Relaxed structures from a DFT study of the aqueous oxidation of the Si-Si bond of Si(GeH3)2(OH)-SiH3 (a cluster model of SiGe) by peracetic acid; 3 further explicit waters, multistep oxidation

They can include metastable forms and fragments. Learned potentials proposed many of the starting structures.

The reactants' complex (2 C, 2 Ge, 20 H, 7 O and 2 Si atoms, singlet), relaxed in B3LYP-D4 in a continuum of water:
33
pbc="F F F"
O -1.665 -0.515 -0.093
Si -1.284 0.574 -1.313
Ge -0.936 -0.711 -3.303
Ge 0.723 1.786 -0.798
Si -3.053 2.094 -1.617
O -0.775 -2.963 -0.014
O 0.526 -2.728 -0.559
C 1.405 -2.22 0.334
C 2.763 -2.087 -0.281
O 1.098 -1.935 1.473
O -1.803 0.399 2.357
O 2.48 -0.02 2.938
O 0.423 1.787 3.042
H -2.549 1.009 2.466
H 0.469 -1.345 -3.339
H -1.983 -1.84 -3.416
H -1.078 0.206 -4.536
H 1.78 0.867 -0.156
H 0.46 2.962 0.169
H 1.32 2.379 -2.094
H -4.297 1.404 -2.057
H -3.347 2.817 -0.35
H -2.677 3.095 -2.652
H -1.183 -2.036 -0.044
H 3.206 -1.136 0.045
H 2.724 -2.14 -1.376
H 3.387 -2.912 0.101
H 1.188 1.158 3.02
H -0.996 0.926 2.603
H 2.075 -0.772 2.451
H -1.726 -0.158 0.848
H 0.611 2.432 2.343
H 2.713 -0.377 3.808

The products' complex (2 C, 2 Ge, 20 H, 7 O and 2 Si atoms, singlet), relaxed in B3LYP-D4 in a continuum of water:
33
pbc="F F F"
O -0.962 0.91 -0.008
Si -1.305 -0.587 0.6
Ge -3.689 -0.767 0.691
Ge -0.186 -0.921 2.693
Si -0.834 -3.303 -0.91
O -0.705 -1.706 -0.481
O 2.919 0.417 0.253
C 2.449 1.424 0.952
C 3.329 1.848 2.09
O 1.365 1.964 0.712
O 0.756 1.512 -3.455
O -1.794 1.704 -2.496
O 1.563 -0.452 -1.744
H -0.059 1.292 0.164
H -4.259 0.25 1.7
H -4.314 -0.49 -0.692
H -4.108 -2.181 1.14
H -0.511 0.216 3.682
H 1.343 -0.98 2.501
H -0.64 -2.253 3.329
H -0.256 -4.156 0.155
H -2.261 -3.649 -1.106
H -0.081 -3.479 -2.171
H 2.309 0.129 -0.523
H 4.385 1.853 1.787
H 3.216 1.106 2.898
H 3.026 2.833 2.466
H 1.225 2.34 -3.273
H -0.176 1.675 -3.164
H -1.567 1.465 -1.566
H -2.191 2.586 -2.443
H 1.272 0.267 -2.363
H 0.741 -0.866 -1.417

An intermediate (2 C, 2 Ge, 20 H, 7 O and 2 Si atoms, singlet), relaxed in B3LYP-D4 in a continuum of water:
33
pbc="F F F"
O 1.176 0.628 0.175
Si -0.446 0.878 0.633
Ge -0.012 3.344 0.689
Ge -2.209 1.097 -1.004
Si -1.071 0.735 2.9
O -0.784 -1.056 0.371
O -0.339 -1.974 1.412
C 0.909 -2.44 1.275
C 1.222 -3.474 2.314
O 1.678 -2.064 0.404
O 0.191 -0.086 -3.573
O -0.33 -2.034 -2.096
O 1.633 1.52 -2.312
H 0.804 0.61 -3.06
H 0.964 3.818 1.814
H 0.631 3.921 -0.614
H -1.272 4.24 0.903
H -2.751 -0.181 -1.686
H -1.781 2.067 -2.131
H -3.413 1.767 -0.294
H 0.135 0.555 3.76
H -1.704 2.017 3.318
H -2.023 -0.359 3.238
H 1.417 -0.323 0.1
H 0.44 -3.538 3.08
H 2.191 -3.231 2.772
H 1.317 -4.446 1.806
H 0.678 -0.405 -4.353
H -0.008 -0.918 -2.943
H -0.487 -1.707 -1.166
H 0.441 -2.62 -2.031
H 1.534 1.238 -1.36
H 1.272 2.421 -2.342

An intermediate (2 C, 2 Ge, 20 H, 7 O and 2 Si atoms, singlet), relaxed in B3LYP-D4 in a continuum of water:
33
pbc="F F F"
O 0.234 1.235 -0.502
Si -0.96 -0.08 -0.449
Ge -2.3 1.045 -2.266
Ge -2.826 -0.029 1.093
Si -0.512 -1.968 -1.783
O -0.038 -0.719 1.019
O 1.346 -1.061 0.698
C 1.75 -2.195 1.302
C 3.157 -2.53 0.897
O 1.054 -2.845 2.054
O 1.685 2.065 1.384
O 0.458 0.66 3.34
O 0.483 3.112 -2.248
H 0.856 1.518 0.291
H -1.653 1.047 -3.685
H -3.663 0.322 -2.479
H -2.687 2.535 -2.023
H -4.014 -0.78 0.448
H -3.281 1.437 1.29
H -2.602 -0.636 2.497
H -1.761 -2.349 -2.5
H 0.496 -1.622 -2.826
H -0.014 -3.171 -1.061
H -0.327 3.639 -2.349
H 3.649 -1.698 0.378
H 3.113 -3.403 0.225
H 3.726 -2.816 1.793
H 2.598 1.746 1.315
H 1.315 1.64 2.203
H 0.129 0.1 2.599
H -0.331 1.09 3.704
H 0.267 1.954 -1.222
H 0.655 2.754 -3.135
